Relaxed surfaces of Rh2NbGa (I4/mmm)

Miller indices refer to the conventional cell with roughly a = 4.0 Å, c = 7.4 Å. A slab's termination, or an adsorbate's site, needn't be the most stable one. Unless it was free, the lattice is the bulk crystal's, which may come from another functional.

A (112) slab (4 Ga, 4 Nb and 8 Rh atoms), relaxed in r2SCAN:
16
Lattice="4.6362 0 0 0 5.6617 0 0 0 21.5056" pbc="T T F"
Ga 0.248 2.831 7.22
Nb 0.277 0 7.504
Rh 2.591 1.456 7.488
Rh 2.591 4.206 7.488
Ga 2.859 0 9.58
Rh 0.522 1.428 9.608
Nb 2.877 2.831 9.621
Rh 0.522 4.233 9.608
Nb 1.21 0 11.885
Rh 3.565 1.403 11.897
Ga 1.227 2.831 11.926
Rh 3.565 4.259 11.897
Rh 1.495 1.375 14.018
Nb 3.81 2.831 14.002
Rh 1.495 4.287 14.018
Ga 3.839 0 14.286

A (112) slab with H added as an adsorbate (8 Ga, 1 H, 8 Nb and 16 Rh atoms), relaxed in r2SCAN with the first 16 atoms held:
33
Lattice="4.6362 5.6617 0 -4.6362 5.6617 0 0 0 21.5056" pbc="T T F"
Ga 0.248 2.831 5.97
Ga 0.248 8.493 5.97
Rh -2.045 4.206 6.238
Rh 2.591 4.206 6.238
Rh -2.045 7.118 6.238
Rh 2.591 7.118 6.238
Nb -4.36 5.662 6.254
Nb 0.277 5.662 6.254
Ga -1.777 5.662 8.33
Ga 2.859 5.662 8.33
Rh 0.522 1.428 8.358
Nb -1.76 2.831 8.371
Rh 0.522 4.233 8.358
Rh 0.522 7.09 8.358
Nb -1.76 8.493 8.371
Rh 0.522 9.895 8.358
Rh -1.071 1.406 10.642
Rh -1.071 4.256 10.642
Nb -3.448 5.656 10.633
Nb 1.189 5.668 10.634
Ga 1.229 2.831 10.671
Rh -1.077 7.071 10.656
Ga 1.229 8.493 10.65
Rh -1.077 9.914 10.655
Nb -0.753 2.831 12.772
Rh -3.038 4.276 12.757
Rh 1.563 4.282 12.785
Rh -3.073 7.04 12.785
Rh 1.598 7.049 12.756
Nb -0.684 8.492 12.782
Ga -0.706 5.663 13.035
Ga 3.93 5.662 13.034
H 2.225 2.821 13.811

A (112) slab with S added as an adsorbate (8 Ga, 8 Nb, 16 Rh and 1 S atoms), relaxed in r2SCAN with the first 16 atoms held:
33
Lattice="4.6362 5.6617 0 -4.6362 5.6617 0 0 0 21.5056" pbc="T T F"
Ga 0.248 2.831 5.97
Ga 0.248 8.493 5.97
Rh -2.045 4.206 6.238
Rh 2.591 4.206 6.238
Rh -2.045 7.118 6.238
Rh 2.591 7.118 6.238
Nb -4.36 5.662 6.254
Nb 0.277 5.662 6.254
Ga -1.777 5.662 8.33
Ga 2.859 5.662 8.33
Rh 0.522 1.428 8.358
Nb -1.76 2.831 8.371
Rh 0.522 4.233 8.358
Rh 0.522 7.09 8.358
Nb -1.76 8.493 8.371
Rh 0.522 9.895 8.358
Rh -1.093 1.415 10.634
Rh -1.093 4.247 10.634
Nb -3.459 5.642 10.618
Nb 1.177 5.681 10.618
Ga 1.215 2.831 10.654
Rh -1.112 7.078 10.662
Ga 1.172 8.493 10.668
Rh -1.112 9.907 10.662
Nb -0.778 2.831 12.776
Rh -3.042 4.278 12.753
Rh 1.568 4.254 12.752
Rh 1.594 7.045 12.753
Rh -3.069 7.07 12.752
Nb -0.677 8.493 12.927
Ga -0.699 5.638 12.966
Ga 3.937 5.685 12.966
S -2.317 8.493 14.597

A (112) slab with S added as an adsorbate (8 Ga, 8 Nb, 16 Rh and 1 S atoms), relaxed in r2SCAN with the first 16 atoms held:
33
Lattice="4.6362 5.6617 0 -4.6362 5.6617 0 0 0 21.5056" pbc="T T F"
Ga 0.248 2.831 5.97
Ga 0.248 8.493 5.97
Rh -2.045 4.206 6.238
Rh 2.591 4.206 6.238
Rh -2.045 7.118 6.238
Rh 2.591 7.118 6.238
Nb -4.36 5.662 6.254
Nb 0.277 5.662 6.254
Ga -1.777 5.662 8.33
Ga 2.859 5.662 8.33
Rh 0.522 1.428 8.358
Nb -1.76 2.831 8.371
Rh 0.522 4.233 8.358
Rh 0.522 7.09 8.358
Nb -1.76 8.493 8.371
Rh 0.522 9.895 8.358
Nb -3.445 5.64 10.606
Nb 1.191 5.683 10.606
Rh -1.122 7.082 10.634
Rh -1.122 9.903 10.634
Rh -1.065 1.406 10.66
Ga 1.172 2.831 10.659
Rh -1.065 4.255 10.66
Ga 1.211 8.493 10.665
Rh 1.573 4.218 12.756
Rh -3.152 4.288 12.759
Rh 1.484 7.035 12.759
Rh -3.063 7.106 12.756
Nb -0.755 8.493 12.815
Nb -0.924 2.831 12.871
Ga 3.807 5.634 12.939
Ga -0.829 5.689 12.939
S 0.757 2.831 14.542

A (112) slab with S added as an adsorbate (8 Ga, 8 Nb, 16 Rh and 1 S atoms), relaxed in r2SCAN with the first 16 atoms held:
33
Lattice="4.6362 5.6617 0 -4.6362 5.6617 0 0 0 21.5056" pbc="T T F"
Ga 0.248 2.831 5.97
Ga 0.248 8.493 5.97
Rh -2.045 4.206 6.238
Rh 2.591 4.206 6.238
Rh -2.045 7.118 6.238
Rh 2.591 7.118 6.238
Nb -4.36 5.662 6.254
Nb 0.277 5.662 6.254
Ga -1.777 5.662 8.33
Ga 2.859 5.662 8.33
Rh 0.522 1.428 8.358
Nb -1.76 2.831 8.371
Rh 0.522 4.233 8.358
Rh 0.522 7.09 8.358
Nb -1.76 8.493 8.371
Rh 0.522 9.895 8.358
Rh -1.092 1.403 10.611
Nb -3.449 5.663 10.62
Nb 1.197 5.675 10.637
Rh -1.099 7.095 10.621
Rh -1.122 9.926 10.602
Ga 1.162 2.854 10.673
Rh -1.067 4.284 10.697
Ga 1.222 8.5 10.654
Rh -3.172 4.271 12.747
Rh -3.162 7.043 12.72
Nb -0.783 8.514 12.75
Rh 1.704 4.236 12.797
Rh 1.54 7.044 12.75
Nb -0.847 2.843 12.87
Ga 3.877 5.681 12.995
Ga -0.898 5.751 13.024
S 0.18 4.154 14.567

A (112) slab (8 Ga, 8 Nb and 16 Rh atoms), relaxed in HSE06+D4 with the first 16 atoms held:
32
Lattice="4.6362 5.6617 0 -4.6362 5.6617 0 0 0 21.5056" pbc="T T F"
Ga 0.248 2.831 5.97
Ga 0.248 8.493 5.97
Rh -2.045 4.206 6.238
Rh 2.591 4.206 6.238
Rh -2.045 7.118 6.238
Rh 2.591 7.118 6.238
Nb -4.36 5.662 6.254
Nb 0.277 5.662 6.254
Ga -1.777 5.662 8.33
Ga 2.859 5.662 8.33
Rh 0.522 1.428 8.358
Nb -1.76 2.831 8.371
Rh 0.522 4.233 8.358
Rh 0.522 7.09 8.358
Nb -1.76 8.493 8.371
Rh 0.522 9.895 8.358
Rh -1.118 1.401 10.589
Ga 1.171 2.831 10.602
Rh -1.118 4.26 10.589
Nb -3.471 5.662 10.594
Nb 1.165 5.662 10.594
Rh -1.118 7.063 10.589
Ga 1.171 8.493 10.602
Rh -1.118 9.922 10.589
Nb -0.87 2.831 12.659
Rh -3.177 4.276 12.664
Rh 1.459 4.276 12.664
Rh -3.177 7.047 12.664
Rh 1.459 7.047 12.664
Nb -0.87 8.493 12.659
Ga -0.83 5.662 12.92
Ga 3.806 5.662 12.92

A (112) slab with H added as an adsorbate (8 Ga, 1 H, 8 Nb and 16 Rh atoms), relaxed in HSE06+D4 with the first 16 atoms held:
33
Lattice="4.6362 5.6617 0 -4.6362 5.6617 0 0 0 21.5056" pbc="T T F"
Ga 0.248 2.831 5.97
Ga 0.248 8.493 5.97
Rh -2.045 4.206 6.238
Rh 2.591 4.206 6.238
Rh -2.045 7.118 6.238
Rh 2.591 7.118 6.238
Nb -4.36 5.662 6.254
Nb 0.277 5.662 6.254
Ga -1.777 5.662 8.33
Ga 2.859 5.662 8.33
Rh 0.522 1.428 8.358
Nb -1.76 2.831 8.371
Rh 0.522 4.233 8.358
Rh 0.522 7.09 8.358
Nb -1.76 8.493 8.371
Rh 0.522 9.895 8.358
Rh -1.119 1.403 10.589
Ga 1.16 2.831 10.582
Rh -1.119 4.259 10.589
Nb -3.49 5.651 10.587
Nb 1.147 5.673 10.587
Rh -1.127 7.072 10.597
Ga 1.164 8.493 10.582
Rh -1.127 9.913 10.596
Nb -0.815 2.831 12.69
Rh -3.096 4.267 12.656
Rh 1.49 4.261 12.664
Rh -3.146 7.063 12.664
Rh 1.54 7.057 12.656
Nb -0.764 8.493 12.701
Ga -0.769 5.665 12.908
Ga 3.867 5.658 12.909
H 2.177 2.831 13.725

A (112) slab with H added as an adsorbate (8 Ga, 1 H, 8 Nb and 16 Rh atoms), relaxed in HSE06+D4 with the first 16 atoms held:
33
Lattice="4.6362 5.6617 0 -4.6362 5.6617 0 0 0 21.5056" pbc="T T F"
Ga 0.248 2.831 5.97
Ga 0.248 8.493 5.97
Rh -2.045 4.206 6.238
Rh 2.591 4.206 6.238
Rh -2.045 7.118 6.238
Rh 2.591 7.118 6.238
Nb -4.36 5.662 6.254
Nb 0.277 5.662 6.254
Ga -1.777 5.662 8.33
Ga 2.859 5.662 8.33
Rh 0.522 1.428 8.358
Nb -1.76 2.831 8.371
Rh 0.522 4.233 8.358
Rh 0.522 7.09 8.358
Nb -1.76 8.493 8.371
Rh 0.522 9.895 8.358
Rh -1.128 1.396 10.576
Ga 1.144 2.831 10.585
Rh -1.128 4.265 10.576
Nb -3.493 5.657 10.583
Nb 1.143 5.667 10.583
Rh -1.133 7.072 10.591
Ga 1.162 8.493 10.592
Rh -1.133 9.913 10.591
Nb -0.825 2.831 12.687
Rh 1.527 4.249 12.667
Rh -3.127 4.276 12.658
Rh 1.509 7.048 12.658
Rh -3.109 7.074 12.667
Nb -0.783 8.493 12.696
Ga -0.804 5.667 12.905
Ga 3.832 5.656 12.905
H 0.885 2.831 13.746

A (112) slab with S added as an adsorbate (8 Ga, 8 Nb, 16 Rh and 1 S atoms), relaxed in HSE06+D4 with the first 16 atoms held:
33
Lattice="4.6362 5.6617 0 -4.6362 5.6617 0 0 0 21.5056" pbc="T T F"
Ga 0.248 2.831 5.97
Ga 0.248 8.493 5.97
Rh -2.045 4.206 6.238
Rh 2.591 4.206 6.238
Rh -2.045 7.118 6.238
Rh 2.591 7.118 6.238
Nb -4.36 5.662 6.254
Nb 0.277 5.662 6.254
Ga -1.777 5.662 8.33
Ga 2.859 5.662 8.33
Rh 0.522 1.428 8.358
Nb -1.76 2.831 8.371
Rh 0.522 4.233 8.358
Rh 0.522 7.09 8.358
Nb -1.76 8.493 8.371
Rh 0.522 9.895 8.358
Rh -1.134 1.413 10.583
Ga 1.153 2.831 10.569
Rh -1.134 4.249 10.583
Nb -3.492 5.639 10.571
Nb 1.144 5.684 10.571
Rh -1.157 7.077 10.591
Ga 1.12 8.493 10.597
Rh -1.157 9.908 10.591
Rh 1.501 4.234 12.632
Rh -3.135 7.089 12.632
Nb -0.851 2.831 12.7
Rh -3.105 4.27 12.656
Rh 1.531 7.054 12.656
Nb -0.756 8.493 12.826
Ga -0.76 5.643 12.855
Ga 3.877 5.68 12.855
S 2.263 2.831 14.476

A (112) slab with S added as an adsorbate (8 Ga, 8 Nb, 16 Rh and 1 S atoms), relaxed in HSE06+D4 with the first 16 atoms held:
33
Lattice="4.6362 5.6617 0 -4.6362 5.6617 0 0 0 21.5056" pbc="T T F"
Ga 0.248 2.831 5.97
Ga 0.248 8.493 5.97
Rh -2.045 4.206 6.238
Rh 2.591 4.206 6.238
Rh -2.045 7.118 6.238
Rh 2.591 7.118 6.238
Nb -4.36 5.662 6.254
Nb 0.277 5.662 6.254
Ga -1.777 5.662 8.33
Ga 2.859 5.662 8.33
Rh 0.522 1.428 8.358
Nb -1.76 2.831 8.371
Rh 0.522 4.233 8.358
Rh 0.522 7.09 8.358
Nb -1.76 8.493 8.371
Rh 0.522 9.895 8.358
Rh -1.115 1.402 10.598
Ga 1.106 2.831 10.57
Rh 3.468 4.241 10.574
Rh -1.115 4.26 10.598
Nb -3.489 5.639 10.56
Nb 1.147 5.684 10.56
Rh -1.168 7.083 10.574
Ga 1.155 8.493 10.595
Rh 1.524 4.195 12.64
Rh -3.112 7.129 12.64
Rh -3.203 4.289 12.663
Rh 1.434 7.035 12.663
Nb -0.802 8.493 12.731
Nb -0.977 2.831 12.765
Ga 3.751 5.627 12.835
Ga -0.885 5.696 12.835
S 0.682 2.831 14.411

A (112) slab (7 Ga, 7 Nb and 14 Rh atoms), relaxed in r2SCAN:
28
Lattice="4.6362 0 0 0 5.6617 0 0 0 28.2312" pbc="T T F"
Ga 0.215 2.831 7.219
Nb 0.226 0 7.486
Rh 2.552 1.45 7.496
Rh 2.552 4.212 7.496
Ga 2.9 0 9.606
Rh 0.558 1.422 9.618
Nb 2.932 2.831 9.609
Rh 0.558 4.239 9.618
Nb 1.213 0 11.865
Rh 3.538 1.411 11.891
Ga 1.221 2.831 11.884
Rh 3.538 4.25 11.891
Ga 4.087 0 14.116
Rh 1.769 1.409 14.116
Nb 4.087 2.831 14.116
Rh 1.769 4.253 14.116
Rh 4.635 1.411 16.341
Ga 2.316 2.831 16.347
Rh 4.635 4.25 16.341
Nb 2.324 0 16.366
Ga 0.638 0 18.625
Rh 2.979 1.422 18.613
Nb 0.606 2.831 18.622
Rh 2.979 4.239 18.613
Nb 3.312 0 20.745
Rh 0.986 1.45 20.736
Rh 0.986 4.212 20.736
Ga 3.323 2.831 21.012

A (110) slab (12 Ga, 12 Nb and 24 Rh atoms), relaxed in r2SCAN:
48
Lattice="5.6617 0 0 0 7.3432 0 0 0 31.765" pbc="T T F"
Rh 1.415 1.836 7.714
Rh 4.246 1.836 7.714
Ga 0 3.803 8.566
Ga 2.831 7.212 8.566
Nb 0 0.044 8.855
Nb 2.831 3.628 8.855
Rh 1.415 5.507 10.088
Rh 4.246 5.507 10.088
Rh 1.415 1.836 10.357
Rh 4.246 1.836 10.357
Nb 0 3.689 11.584
Ga 2.831 3.705 11.641
Ga 0 7.31 11.641
Nb 2.831 7.326 11.584
Rh 1.415 5.507 12.995
Rh 4.246 5.507 12.995
Rh 1.415 1.836 13.12
Rh 4.246 1.836 13.12
Ga 2.831 0.005 14.445
Ga 0 3.667 14.445
Nb 0 0.015 14.475
Nb 2.831 3.657 14.475
Rh 1.415 5.507 15.819
Rh 4.246 5.507 15.819
Rh 1.415 1.836 15.947
Rh 4.246 1.836 15.947
Nb 0 3.686 17.29
Ga 2.831 3.677 17.32
Ga 0 7.338 17.32
Nb 2.831 7.329 17.29
Rh 1.415 5.507 18.645
Rh 4.246 5.507 18.645
Rh 1.415 1.836 18.77
Rh 4.246 1.836 18.77
Ga 2.831 0.033 20.124
Ga 0 3.639 20.124
Nb 0 0.017 20.181
Nb 2.831 3.654 20.181
Rh 1.415 5.507 21.408
Rh 4.246 5.507 21.408
Rh 1.415 1.836 21.677
Rh 4.246 1.836 21.677
Nb 0 3.716 22.91
Nb 2.831 7.299 22.91
Ga 0 0.131 23.199
Ga 2.831 3.541 23.199
Rh 1.415 5.507 24.051
Rh 4.246 5.507 24.051

A (213) slab (16 Ga, 16 Nb and 32 Rh atoms), relaxed in r2SCAN:
64
Lattice="8.9519 0 0 -1.7904 9.0979 0 0 0 26.3406" pbc="T T F"
Ga 7.211 5.69 7.566
Rh -0.868 8.21 7.915
Rh 0.077 3.879 7.984
Nb 1.746 1.769 8.202
Nb 0.88 6.383 8.252
Rh 1.816 8.981 8.597
Ga 4.487 2.423 8.679
Rh 2.74 4.348 8.667
Ga 3.595 6.949 8.701
Rh 6.203 0.439 9.243
Rh 5.379 5.019 9.251
Nb 7.124 3.048 9.409
Nb 6.207 7.603 9.468
Rh -0.038 1.106 9.829
Rh -0.882 5.606 10.051
Ga 0.871 3.619 10.332
Ga -0.031 8.207 10.293
Rh 2.654 1.659 10.62
Rh 1.774 6.231 10.683
Nb 3.569 4.182 11.008
Nb 2.71 8.702 10.977
Rh 5.34 2.237 11.314
Rh 4.458 6.708 11.4
Ga 7.169 0.167 11.666
Ga 6.268 4.701 11.72
Rh 8.029 2.748 12.02
Rh 7.139 7.312 12.054
Nb 0.857 0.733 12.454
Nb -0.011 5.289 12.54
Rh 1.78 3.282 12.792
Rh 0.872 7.82 12.825
Ga 3.577 1.266 13.131
Ga 2.69 5.812 13.21
Rh 4.487 3.795 13.548
Rh 3.604 8.356 13.515
Nb 6.278 1.789 13.801
Nb 5.41 6.345 13.887
Rh 7.189 4.329 14.321
Rh 6.289 8.864 14.287
Ga -0.002 2.377 14.62
Ga -0.903 6.911 14.675
Rh 1.808 0.37 14.941
Rh 0.927 4.841 15.027
Nb 2.698 2.896 15.333
Nb 1.766 7.474 15.364
Rh 4.492 0.846 15.658
Rh 3.613 5.419 15.721
Ga 5.395 3.459 16.008
Ga 4.507 7.968 16.047
Rh 7.148 1.472 16.29
Rh 6.305 5.972 16.512
Nb 8.094 4.03 16.932
Nb 7.221 8.573 16.873
Rh 0.888 2.059 17.09
Rh 0.063 6.639 17.097
Ga 2.671 0.129 17.64
Rh 3.527 2.73 17.673
Ga 1.779 4.655 17.662
Rh 2.66 7.195 17.743
Nb 5.387 0.695 18.089
Nb 4.521 5.309 18.139
Rh 6.19 3.199 18.356
Rh 5.344 7.966 18.425
Ga 8.007 1.388 18.775

A (101) slab (8 Ga, 8 Nb and 16 Rh atoms), relaxed in r2SCAN:
32
Lattice="4.0034 0 0 0 8.3636 0 0 0 28.8399" pbc="T T F"
Ga 0 3.787 7.56
Rh 0 1.143 8.332
Rh 2.002 5.034 8.49
Nb 2.002 2.465 9.05
Nb 0 6.678 9.022
Rh 2.002 8.119 9.859
Rh 0 4.127 10.226
Ga 0 1.425 10.851
Ga 2.002 5.665 10.924
Rh 0 7.205 11.712
Rh 2.002 2.912 11.795
Nb 2.002 0.4 12.604
Nb 0 4.556 12.702
Rh 2.002 6.133 13.506
Rh 0 2.005 13.573
Ga 0 7.762 14.378
Ga 2.002 3.566 14.462
Rh 2.002 0.959 15.267
Rh 0 5.194 15.334
Nb 2.002 6.771 16.138
Nb 0 2.563 16.236
Rh 0 0.052 17.045
Rh 2.002 4.122 17.128
Ga 0 5.662 17.915
Ga 2.002 1.539 17.989
Rh 2.002 7.2 18.614
Rh 0 3.208 18.98
Nb 0 0.499 19.79
Nb 2.002 4.65 19.818
Rh 0 6.293 20.35
Rh 2.002 1.821 20.508
Ga 2.002 7.54 21.28
